Relaxed structures from a DFT study of an O vacancy near the interface of SiO2 on the polar faces of 4H-SiC

They can include metastable forms and reference structures, such as a clean host or a free molecule. Learned potentials proposed many of the starting structures, and made any amorphous part.

A periodic cell (C91H8O62Si120, charge +2), relaxed in r2SCAN:
281
Lattice="11.0972 0 0 -0.4268 11.089 0 -0.8096 0.6209 25.9901" pbc="T T T"
C 4.084 4.625 0.508
C 4.949 1.624 0.646
C 3.192 7.613 0.627
C 7.979 1.028 0.733
C 0.994 5.289 0.725
C 6.18 6.852 0.7
C 8.297 9.015 0.701
C 10.869 0.102 0.755
C 1.906 2.371 0.754
C 10.033 3.042 0.775
C 7.052 3.878 0.776
C 9.202 6.053 0.814
C 0.202 8.277 0.797
C 5.321 9.804 0.78
C 2.336 10.547 0.75
Si 3.643 2.886 1.237
Si 2.774 5.842 1.173
Si 6.615 2.164 1.347
Si 5.762 5.119 1.3
Si 4.898 8.074 1.335
Si 1.914 8.806 1.341
Si 7.051 10.309 1.271
Si 1.479 0.65 1.375
Si 0.626 3.567 1.381
Si 8.755 4.305 1.391
Si -0.206 6.574 1.433
Si 7.875 7.309 1.355
Si 10.004 9.488 1.376
Si 4.051 11.03 1.361
Si 9.65 1.354 1.492
C 2.768 5.832 3.124
C 6.612 2.139 3.233
C 3.637 2.887 3.161
C 5.747 5.1 3.197
C 7.894 7.308 3.235
C 4.896 8.06 3.217
C 1.922 8.794 3.228
C 7.051 10.3 3.19
C 4.051 11.025 3.238
C 1.485 0.657 3.255
C 9.619 1.377 3.326
C 0.635 3.598 3.259
C 8.753 4.344 3.262
C -0.205 6.561 3.285
C 10.018 9.511 3.256
Si 5.327 3.375 3.841
Si 2.357 4.114 3.819
Si 4.465 6.33 3.823
Si 1.513 7.061 3.848
Si 6.609 8.56 3.836
Si 6.187 0.417 3.858
Si 3.201 1.167 3.853
Si 0.227 1.884 3.917
Si 8.315 2.621 3.889
Si 10.462 4.833 3.89
Si 7.457 5.583 3.855
Si 9.599 7.794 3.887
Si 3.623 9.295 3.862
Si 0.636 10.016 3.877
Si 8.743 10.74 3.896
C 5.328 3.37 5.744
C 2.357 4.115 5.734
C 7.458 5.585 5.749
C 4.469 6.332 5.729
C 1.508 7.064 5.747
C 6.606 8.555 5.737
C 6.185 0.407 5.754
C 3.198 1.162 5.759
C 0.215 1.887 5.795
C 8.313 2.621 5.772
C 10.458 4.84 5.771
C 9.6 7.798 5.771
C 3.622 9.293 5.759
C 0.636 10.02 5.774
C 8.74 10.746 5.779
Si 1.495 0.659 6.401
Si 9.594 1.386 6.387
Si 6.601 2.127 6.375
Si 3.626 2.882 6.382
Si 0.654 3.619 6.379
Si 8.744 4.35 6.373
Si 5.745 5.1 6.358
Si 2.776 5.834 6.378
Si -0.202 6.569 6.371
Si 7.88 7.318 6.362
Si 4.899 8.057 6.367
Si 1.921 8.789 6.386
Si 10.025 9.523 6.398
Si 7.03 10.268 6.392
Si 4.05 11.016 6.386
C 5.741 5.103 8.248
C 7.876 7.325 8.244
C 1.491 0.662 8.298
C 9.591 1.385 8.267
C 6.595 2.119 8.264
C 3.625 2.877 8.289
C 0.656 3.62 8.265
C 8.746 4.349 8.259
C 2.771 5.834 8.283
C -0.201 6.575 8.254
C 4.899 8.057 8.269
C 1.918 8.79 8.284
C 10.024 9.528 8.289
C 7.029 10.273 8.29
C 4.046 11.013 8.289
Si 7.007 3.851 8.838
Si 9.175 6.106 8.83
Si 7.888 0.91 8.915
Si 4.896 1.644 8.932
Si 1.92 2.393 8.923
Si 10.054 3.099 8.858
Si 4.046 4.601 8.911
Si 1.063 5.338 8.908
Si 6.177 6.824 8.884
Si 3.199 7.56 8.911
Si 0.209 8.295 8.904
Si 8.31 9.04 8.904
Si 5.322 9.779 8.915
Si 2.342 10.516 8.915
Si -0.652 11.258 8.912
C 10.065 3.089 10.733
C 6.998 3.842 10.699
C 9.171 6.112 10.687
C 7.89 0.916 10.836
C 1.915 2.401 10.842
C 4.048 4.603 10.828
C 1.058 5.336 10.829
C 6.175 6.825 10.79
C 3.2 7.562 10.826
C 0.202 8.29 10.806
C 8.307 9.04 10.809
C 5.321 9.783 10.827
C 2.334 10.518 10.814
C -0.658 11.266 10.816
C 4.891 1.643 10.87
Si 8.745 4.348 11.113
Si 1.48 0.667 11.42
Si 6.616 2.155 11.445
Si 5.781 5.087 11.38
Si 2.769 5.836 11.442
Si -0.25 6.557 11.401
Si 7.891 7.295 11.388
Si 4.909 8.061 11.446
Si 1.904 8.793 11.424
Si 10.022 9.536 11.411
Si 7.032 10.273 11.443
Si 9.598 1.416 11.46
Si 3.61 2.89 11.483
Si 0.62 3.619 11.467
Si 4.03 10.992 11.473
C 8.75 4.33 12.846
C 1.48 0.671 13.29
C 5.817 5.076 13.282
C -0.28 6.528 13.316
C 7.905 7.267 13.296
C 1.884 8.789 13.315
C 10.021 9.551 13.297
C 7.028 10.273 13.347
C 6.627 2.168 13.398
C 2.786 5.85 13.363
C 4.922 8.061 13.396
C 4.024 10.976 13.407
C 9.59 1.444 13.462
C 3.591 2.905 13.455
C 0.588 3.63 13.47
Si 7.644 5.44 13.798
Si 8.362 2.868 13.893
Si 5.341 3.393 13.924
Si 10.205 4.793 13.87
Si 4.544 6.315 13.865
Si 1.425 7.064 13.899
Si 9.601 7.806 13.864
Si 0.624 10.037 13.908
Si 6.172 0.416 13.96
Si 3.168 1.137 13.969
Si 0.23 1.868 14.014
Si 2.295 4.181 14.048
Si 6.662 8.519 13.96
Si 3.564 9.22 14.028
Si 8.734 10.767 13.96
C 8.713 4.402 15.169
H 1.281 7.101 15.353
O 4.758 6.221 15.53
O 9.53 7.916 15.51
O 6.042 0.416 15.589
O 2.969 1.039 15.614
O 5.435 3.611 15.6
O 6.964 8.534 15.612
O 0.69 10.205 15.565
O 8.722 10.49 15.608
O 0.423 1.653 15.69
O 2.254 4.439 15.735
O 3.356 8.961 15.671
Si 8.462 8.969 16.137
Si 1.544 0.547 16.232
H 8.683 4.442 16.257
Si 5.29 4.987 16.372
H 10.421 1.778 17.048
Si 6.221 0.718 17.134
Si 2.429 5.197 17.135
Si 3.091 8.293 17.123
O 2.425 6.793 17.152
O 7.486 1.718 17.303
O 4.04 4.809 17.596
O 6.323 5.302 17.597
O 8.692 8.868 17.725
O 1.647 0.446 17.844
O 4.937 1.497 17.771
O 4.552 8.127 17.813
O 6.046 10.395 17.898
O 10.089 1.727 17.965
O 2.153 9.162 18.114
Si 8.601 2.061 18.394
O 1.559 4.591 18.352
O 8.524 3.735 18.622
Si 5.509 9.086 18.685
Si 5.265 5.016 18.822
O 8.657 6.421 18.868
Si 8.295 8.045 19.029
Si 1.482 10.373 18.965
Si 4.593 2.194 19.183
O 3.041 2.628 19.244
O 6.708 8.126 19.205
O 5.466 3.563 19.448
Si 9.038 4.999 19.363
O 0.064 10.01 19.644
Si 1.917 3.686 19.679
O 8.192 1.359 19.777
H 5.026 6.071 19.79
O 4.719 9.571 19.98
O 0.555 2.978 20.191
O 2.464 10.786 20.211
O 5.006 1.183 20.34
O 9.09 8.552 20.304
O 9.875 4.833 20.667
Si 4.014 10.799 20.733
Si -0.958 9.671 20.849
O 2.479 4.633 20.885
Si 8.676 1.106 21.308
O 9.281 10.952 21.336
Si -0.439 3.513 21.366
O 9.523 2.452 21.695
O 1.05 6.646 21.743
O -0.172 8.992 22.074
O 7.35 0.908 22.206
Si 1.705 5.237 22.206
O 4.516 10.671 22.254
O 0.482 4.162 22.518
Si 0.226 7.6 22.78
Si 5.63 11.516 23.108
O 9.984 6.763 23.191
O 2.581 5.523 23.509
O 5.246 1.587 23.833
O 1.186 7.872 24.043
O 8.87 4.437 24.072
O 4.105 3.69 24.211
O 2.649 1.558 24.35
O 9.778 2.016 24.292
O 5.115 5.977 24.308
O 3.963 8.167 24.265
O 6.701 8.238 24.269
O 2.389 10.09 24.318
O 8.724 10.367 24.319
O 6.179 10.638 24.318
O 0.017 11.232 24.317
Si 9.605 5.859 24.484
Si 3.718 5.168 24.633
Si 4.086 2.199 24.762
Si 5.349 7.502 24.829
Si 2.472 8.544 24.776
Si 7.342 9.654 24.846
Si 1.516 11.301 24.902
Si 9.652 11.614 24.888
Si 8.82 3.106 25.046
O 7.47 2.123 25.319
O -0.071 5.662 25.279
O 8.551 6.737 25.348
H 1.016 3.003 25.649
H 6.278 4.488 25.671
H -0.629 8.854 25.691
H 4.476 10.432 25.678

A periodic cell (C91H8O62Si120, charge +2), relaxed in HSE06:
281
Lattice="11.0972 0 0 -0.4268 11.089 0 -0.8096 0.6209 25.9901" pbc="T T T"
C 4.068 4.644 0.523
C 3.172 7.631 0.641
C 10.85 0.132 0.743
C 7.965 1.051 0.738
C 4.936 1.643 0.656
C 0.974 5.308 0.728
C 6.161 6.871 0.714
C 8.278 9.039 0.707
C 1.895 2.39 0.765
C 10.023 3.057 0.775
C 7.036 3.896 0.786
C 9.184 6.071 0.814
C 0.185 8.297 0.808
C 5.308 9.822 0.787
C 2.318 10.565 0.762
Si 2.755 5.858 1.188
Si 3.631 2.905 1.253
Si 5.746 5.137 1.315
Si 4.881 8.093 1.35
Si 7.035 10.332 1.288
Si 1.462 0.671 1.384
Si 6.601 2.182 1.363
Si 0.614 3.585 1.393
Si 8.74 4.323 1.4
Si -0.224 6.591 1.445
Si 7.859 7.328 1.363
Si 1.896 8.824 1.357
Si 9.987 9.512 1.378
Si 4.036 11.047 1.372
Si 9.634 1.374 1.502
C 2.752 5.845 3.131
C 6.596 2.152 3.242
C 3.623 2.901 3.17
C 5.731 5.114 3.205
C 7.879 7.323 3.239
C 4.879 8.075 3.225
C 1.907 8.808 3.238
C 7.036 10.314 3.197
C 4.036 11.038 3.245
C 1.468 0.671 3.26
C 9.605 1.392 3.332
C 0.621 3.612 3.265
C 8.739 4.356 3.267
C -0.221 6.575 3.293
C 10.002 9.529 3.256
Si 2.343 4.128 3.828
Si 4.45 6.343 3.832
Si 6.593 8.573 3.843
Si 6.172 0.43 3.868
Si 3.185 1.18 3.861
Si 0.212 1.898 3.925
Si 8.3 2.634 3.896
Si 5.312 3.388 3.851
Si 10.447 4.846 3.898
Si 7.442 5.596 3.861
Si 1.498 7.074 3.857
Si 9.584 7.809 3.891
Si 3.608 9.309 3.872
Si 0.62 10.029 3.884
Si 8.728 10.754 3.902
C 5.313 3.379 5.748
C 2.344 4.124 5.736
C 7.443 5.594 5.75
C 4.453 6.341 5.732
C 1.494 7.071 5.75
C 6.59 8.564 5.739
C 6.169 0.415 5.756
C 3.183 1.171 5.761
C 0.201 1.896 5.796
C 8.297 2.63 5.774
C 10.443 4.848 5.774
C 9.585 7.808 5.771
C 3.607 9.302 5.763
C 0.622 10.029 5.776
C 8.725 10.754 5.78
Si 1.481 0.667 6.404
Si 9.579 1.394 6.387
Si 6.586 2.135 6.379
Si 3.612 2.891 6.388
Si 0.641 3.627 6.382
Si 8.728 4.359 6.376
Si 5.73 5.109 6.363
Si 2.762 5.842 6.384
Si -0.216 6.577 6.372
Si 7.865 7.326 6.364
Si 4.884 8.064 6.372
Si 1.907 8.796 6.39
Si 10.011 9.531 6.399
Si 7.015 10.276 6.396
Si 4.036 11.024 6.391
C 5.725 5.108 8.248
C 7.861 7.328 8.241
C 1.477 0.667 8.294
C 9.576 1.388 8.26
C 6.579 2.123 8.262
C 3.612 2.882 8.288
C 0.644 3.625 8.261
C 8.729 4.353 8.256
C 2.758 5.837 8.283
C -0.214 6.578 8.25
C 4.885 8.059 8.268
C 1.905 8.792 8.281
C 10.01 9.531 8.284
C 7.013 10.276 8.289
C 4.032 11.017 8.288
Si 10.04 3.103 8.849
Si 6.99 3.853 8.837
Si 9.161 6.111 8.826
Si 7.872 0.914 8.912
Si 4.881 1.647 8.936
Si 1.908 2.397 8.923
Si 4.033 4.604 8.916
Si 1.052 5.342 8.911
Si 6.163 6.827 8.889
Si 3.186 7.561 8.915
Si 0.196 8.296 8.9
Si 8.296 9.041 8.9
Si 5.306 9.779 8.916
Si 2.328 10.518 8.911
Si -0.666 11.261 8.905
C 10.051 3.089 10.713
C 6.979 3.84 10.693
C 9.158 6.113 10.679
C 7.874 0.916 10.827
C 1.905 2.402 10.834
C 4.036 4.602 10.827
C 1.049 5.336 10.827
C 6.162 6.822 10.793
C 3.188 7.559 10.826
C 0.19 8.286 10.795
C 8.293 9.036 10.799
C 5.304 9.774 10.823
C 2.319 10.515 10.801
C -0.673 11.265 10.802
C 4.876 1.641 10.868
Si 8.729 4.347 11.094
Si 1.467 0.667 11.403
Si 9.584 1.42 11.441
Si 6.599 2.155 11.447
Si 5.767 5.084 11.39
Si -0.263 6.553 11.395
Si 7.879 7.291 11.387
Si 1.892 8.79 11.414
Si 10.01 9.532 11.391
Si 7.016 10.27 11.423
Si 3.6 2.893 11.492
Si 0.603 3.615 11.456
Si 2.762 5.834 11.454
Si 4.894 8.052 11.458
Si 4.012 10.986 11.463
C 8.734 4.328 12.822
C 1.469 0.666 13.269
C 5.813 5.069 13.281
C -0.292 6.518 13.306
C 7.895 7.259 13.298
C 1.869 8.781 13.297
C 10.009 9.545 13.273
C 7.014 10.264 13.318
C 9.579 1.447 13.424
C 6.612 2.16 13.398
C 0.565 3.618 13.426
C 2.783 5.845 13.371
C 4.908 8.045 13.414
C 4.003 10.96 13.387
C 3.583 2.908 13.458
Si 10.19 4.777 13.847
Si 7.633 5.422 13.795
Si 9.594 7.799 13.847
Si 6.151 0.402 13.928
Si 3.159 1.137 13.941
Si 8.351 2.866 13.869
Si 4.552 6.287 13.925
Si 1.415 7.055 13.89
Si 6.649 8.515 13.945
Si 0.613 10.033 13.882
Si 8.722 10.775 13.896
Si 0.218 1.864 13.985
Si 5.34 3.402 13.965
Si 2.257 4.176 14.043
Si 3.54 9.199 14.032
C 8.716 4.386 15.14
H 1.249 7.123 15.338
O 9.53 7.939 15.504
O 0.675 10.197 15.538
O 8.718 10.525 15.546
O 2.963 1.02 15.581
O 5.486 3.621 15.613
O 4.801 6.17 15.568
O 6.97 8.564 15.604
O 5.572 11.413 15.553
O 0.413 1.634 15.661
O 2.07 4.428 15.687
O 3.298 8.912 15.675
Si 8.467 9.014 16.055
Si 1.543 0.536 16.191
H 8.699 4.419 16.227
Si 5.21 4.927 16.52
H 10.399 1.454 16.984
Si 6.114 0.655 17.089
Si 2.419 5.102 17.112
O 2.327 6.719 17.125
Si 2.978 8.202 17.102
O 7.44 1.54 17.307
O 3.935 4.656 17.49
O 6.364 5.249 17.637
O 4.853 1.471 17.687
O 8.74 9.032 17.68
O 1.67 0.426 17.807
O 10.034 1.186 17.848
O 4.433 8.05 17.826
O 5.894 10.335 17.905
O 2.07 9.107 18.115
Si 8.633 1.73 18.336
O 1.542 4.503 18.349
O 8.708 3.32 18.698
Si 5.33 9.035 18.674
Si 1.483 10.373 18.937
Si 4.623 2.183 19.119
Si 8.111 8.806 19.069
Si 6.011 4.962 19.212
O 6.681 8.194 19.15
O 3.094 2.606 19.354
O 5.619 3.411 19.39
O 8.251 0.954 19.73
Si 1.969 3.688 19.681
O 0.063 10.113 19.698
H 5.063 5.901 19.797
Si 8.674 4.149 20.041
O 4.658 9.464 20.045
O 7.392 5.067 20.138
O 5.071 1.086 20.203
O 2.467 10.77 20.185
O 0.64 2.903 20.265
O 8.886 9.077 20.38
O 10.01 4.902 20.493
Si 4.012 10.784 20.705
O 2.444 4.676 20.898
Si -0.897 9.929 20.963
Si 8.649 1.155 21.28
O 9.209 2.823 21.279
Si -0.343 3.666 21.277
O 9.517 11.302 21.543
O 1.039 6.7 21.774
O -0.253 9.015 22.091
O 7.358 1.001 22.205
Si 1.712 5.294 22.215
O 4.527 10.736 22.229
O 0.465 4.215 22.537
Si 0.193 7.628 22.804
Si 5.619 11.571 23.105
O 9.961 6.785 23.211
O 2.567 5.561 23.532
O 5.241 1.632 23.84
O 8.86 4.448 24.08
O 1.148 7.926 24.059
O 9.708 2.016 24.211
O 4.074 3.715 24.222
O 5.096 6 24.327
O 3.936 8.184 24.282
O 6.669 8.27 24.286
O 2.369 10.114 24.331
O 8.719 10.369 24.327
O 6.193 10.677 24.283
O 0.005 11.279 24.322
O 2.645 1.573 24.361
Si 9.582 5.875 24.502
Si 3.702 5.193 24.652
Si 4.071 2.228 24.776
Si 5.323 7.524 24.846
Si 2.449 8.57 24.795
Si 7.324 9.679 24.855
Si 1.502 11.326 24.918
Si 9.629 11.637 24.876
Si 8.804 3.113 25.05
O 7.466 2.128 25.345
O -0.098 5.693 25.299
O 8.521 6.739 25.363
H 1.01 3.022 25.661
H 6.258 4.508 25.682
H -0.64 8.873 25.704
H 4.465 10.448 25.685

A periodic cell (C91H8O62Si120, charge +2), relaxed in HSE06:
281
Lattice="11.0972 0 0 -0.4268 11.089 0 -0.8096 0.6209 25.9901" pbc="T T T"
C 4.059 4.66 0.513
C 4.928 1.66 0.644
C 3.148 7.641 0.607
C 10.844 0.143 0.735
C 7.958 1.065 0.731
C 0.964 5.321 0.72
C 6.148 6.886 0.699
C 8.27 9.051 0.701
C 1.887 2.403 0.759
C 10.017 3.068 0.77
C 7.029 3.909 0.778
C 9.176 6.084 0.801
C 0.174 8.309 0.8
C 5.299 9.836 0.777
C 2.311 10.579 0.755
Si 3.624 2.92 1.245
Si 2.744 5.872 1.178
Si 5.737 5.151 1.304
Si 4.864 8.105 1.329
Si 1.885 8.836 1.345
Si 7.027 10.344 1.279
Si 1.455 0.684 1.378
Si 6.594 2.196 1.354
Si 0.607 3.598 1.386
Si 8.734 4.336 1.391
Si -0.233 6.604 1.438
Si 7.849 7.34 1.352
Si 9.979 9.524 1.372
Si 4.029 11.062 1.362
Si 9.628 1.385 1.496
C 2.748 5.858 3.123
C 6.592 2.163 3.235
C 3.619 2.913 3.163
C 5.727 5.126 3.197
C 7.873 7.333 3.23
C 4.871 8.085 3.21
C 1.902 8.819 3.228
C 9.998 9.54 3.25
C 7.031 10.325 3.19
C 4.032 11.051 3.237
C 1.465 0.682 3.254
C 9.601 1.402 3.327
C 0.617 3.623 3.259
C 8.736 4.367 3.259
C -0.226 6.585 3.287
Si 5.309 3.4 3.845
Si 2.34 4.139 3.821
Si 4.446 6.354 3.823
Si 1.494 7.085 3.849
Si 6.587 8.583 3.832
Si 6.168 0.441 3.861
Si 3.182 1.192 3.855
Si 0.209 1.908 3.919
Si 8.297 2.644 3.889
Si 10.443 4.856 3.891
Si 7.438 5.606 3.854
Si 9.579 7.82 3.884
Si 3.603 9.32 3.863
Si 0.617 10.04 3.877
Si 8.724 10.764 3.896
C 5.314 3.388 5.743
C 2.345 4.132 5.731
C 7.444 5.602 5.744
C 4.455 6.35 5.726
C 1.494 7.081 5.743
C 6.59 8.572 5.731
C 6.17 0.424 5.752
C 3.184 1.18 5.756
C 0.202 1.904 5.792
C 8.297 2.638 5.769
C 10.443 4.856 5.769
C 9.585 7.816 5.765
C 3.608 9.312 5.756
C 0.622 10.037 5.77
C 8.724 10.762 5.775
Si 1.483 0.675 6.4
Si 9.58 1.401 6.383
Si 6.587 2.143 6.376
Si 3.614 2.899 6.384
Si 0.642 3.635 6.377
Si 8.728 4.366 6.371
Si 5.732 5.117 6.359
Si 2.764 5.85 6.378
Si -0.215 6.585 6.366
Si 7.865 7.334 6.357
Si 4.886 8.073 6.366
Si 1.909 8.805 6.384
Si 10.012 9.539 6.394
Si 7.016 10.284 6.391
Si 4.037 11.033 6.387
C 5.732 5.113 8.246
C -0.209 6.584 8.244
C 7.865 7.335 8.236
C 1.484 0.673 8.292
C 9.581 1.393 8.259
C 6.584 2.128 8.261
C 3.619 2.887 8.287
C 0.65 3.63 8.257
C 8.733 4.357 8.253
C 2.764 5.844 8.278
C 4.89 8.066 8.264
C 1.911 8.8 8.277
C 10.015 9.539 8.28
C 7.018 10.283 8.287
C 4.038 11.024 8.287
Si 10.046 3.108 8.846
Si 6.995 3.856 8.84
Si 9.166 6.115 8.82
Si 7.878 0.921 8.913
Si 4.888 1.653 8.938
Si 1.915 2.403 8.921
Si 4.039 4.61 8.913
Si 1.058 5.347 8.904
Si 6.168 6.832 8.885
Si 3.192 7.567 8.909
Si 0.202 8.302 8.893
Si 8.301 9.047 8.896
Si 5.312 9.786 8.915
Si 2.337 10.525 8.912
Si -0.659 11.268 8.903
C 10.062 3.092 10.712
C 6.987 3.836 10.7
C 9.167 6.113 10.672
C 7.884 0.919 10.833
C 1.916 2.407 10.834
C 4.046 4.606 10.825
C 1.06 5.338 10.818
C 6.17 6.825 10.79
C 3.197 7.564 10.82
C 0.2 8.29 10.787
C 8.303 9.04 10.795
C 5.314 9.78 10.825
C 2.335 10.522 10.809
C -0.66 11.271 10.801
C 4.888 1.645 10.878
Si 8.738 4.347 11.094
Si 1.48 0.673 11.405
Si 9.597 1.424 11.444
Si 5.777 5.085 11.391
Si 2.772 5.839 11.447
Si -0.251 6.554 11.383
Si 7.89 7.293 11.377
Si 1.901 8.794 11.409
Si 10.023 9.537 11.384
Si 7.027 10.272 11.426
Si 6.61 2.15 11.467
Si 3.61 2.899 11.495
Si 0.614 3.619 11.454
Si 4.903 8.056 11.453
Si 4.03 10.993 11.478
C 8.745 4.322 12.822
C 1.487 0.672 13.274
C 5.827 5.067 13.285
C -0.276 6.517 13.288
C 7.911 7.256 13.282
C 1.88 8.785 13.29
C 10.028 9.546 13.264
C 7.032 10.26 13.321
C 9.594 1.446 13.429
C 6.625 2.145 13.448
C 0.579 3.622 13.426
C 2.796 5.85 13.362
C 4.918 8.05 13.409
C 4.028 10.968 13.423
C 3.596 2.916 13.463
Si 10.204 4.781 13.842
Si 7.649 5.424 13.792
Si 9.612 7.796 13.825
Si 8.369 2.868 13.883
Si 4.564 6.292 13.917
Si 1.427 7.058 13.88
Si 6.666 8.506 13.934
Si 0.629 10.039 13.882
Si 8.742 10.768 13.897
Si 6.182 0.373 13.989
Si 3.174 1.148 13.953
Si 0.233 1.869 13.989
Si 5.352 3.405 13.981
Si 2.269 4.187 14.042
Si 3.547 9.205 14.027
C 8.737 4.398 15.141
H 1.259 7.123 15.328
O 9.566 7.917 15.475
O 0.697 10.211 15.539
O 8.739 10.5 15.54
O 2.985 1.047 15.597
O 5.484 3.628 15.632
O 4.815 6.19 15.559
O 6.993 8.539 15.582
O 0.428 1.644 15.666
O 2.084 4.46 15.684
O 3.276 8.948 15.665
O 5.678 11.262 15.655
Si 8.497 8.976 16.042
Si 1.562 0.551 16.197
H 8.725 4.446 16.227
Si 5.225 4.955 16.519
H 10.467 1.494 17.041
Si 2.433 5.143 17.106
O 2.352 6.762 17.129
Si 2.951 8.262 17.095
Si 6.313 0.567 17.168
O 7.545 1.571 17.294
O 3.947 4.699 17.486
O 6.379 5.287 17.629
O 8.713 8.97 17.645
O 1.688 0.453 17.811
O 4.443 8.175 17.77
O 4.991 1.184 17.854
O 10.098 1.256 17.913
O 2.055 9.136 18.138
O 6.35 10.23 18.146
O 1.558 4.546 18.341
Si 8.705 1.851 18.36
O 8.781 3.446 18.658
Si 5.343 8.95 18.782
Si 7.796 9.209 18.886
Si 1.449 10.402 18.957
Si 4.659 2.146 19.143
Si 6.034 4.938 19.191
O 6.663 8.116 19.221
O 3.139 2.654 19.271
O 5.696 3.357 19.256
Si 2.007 3.726 19.663
O 0.015 10.161 19.673
O 8.226 1.145 19.75
H 5.029 5.799 19.802
Si 8.714 4.233 20.035
O 4.606 9.562 20.021
O 7.376 5.055 20.162
O 8.621 9.534 20.19
O 2.419 10.8 20.226
O 0.676 2.952 20.258
O 4.983 1.183 20.382
O 10.055 4.979 20.477
Si 3.953 10.834 20.775
O 2.475 4.719 20.884
Si 10.046 10.021 20.865
Si 8.652 1.26 21.305
O 9.229 2.924 21.283
Si -0.309 3.732 21.259
O 9.541 11.438 21.55
O 1.028 6.754 21.732
O -0.493 8.972 21.94
O 7.353 1.06 22.216
Si 1.724 5.362 22.189
O 4.539 10.705 22.269
O 0.495 4.271 22.524
Si 0.114 7.677 22.718
Si 5.62 11.601 23.113
O 9.942 6.774 23.182
O 2.569 5.641 23.514
O 5.218 1.662 23.822
O 1.082 8.048 23.957
O 8.858 4.459 24.08
O 9.701 2.025 24.206
O 4.024 3.74 24.197
O 5.095 6.012 24.321
O 3.901 8.177 24.258
O 6.64 8.302 24.273
O 2.391 10.15 24.33
O 8.715 10.375 24.32
O 6.2 10.725 24.299
O 0 11.278 24.315
O 2.623 1.598 24.355
Si 9.578 5.89 24.489
Si 3.687 5.224 24.637
Si 2.41 8.59 24.749
Si 4.049 2.255 24.763
Si 5.301 7.543 24.83
Si 7.316 9.697 24.85
Si 1.496 11.344 24.913
Si 9.624 11.645 24.865
Si 8.799 3.124 25.045
O 7.456 2.146 25.339
O -0.099 5.728 25.287
O 8.515 6.756 25.35
H 1.003 3.034 25.655
H 6.252 4.521 25.674
H -0.651 8.884 25.697
H 4.455 10.467 25.676
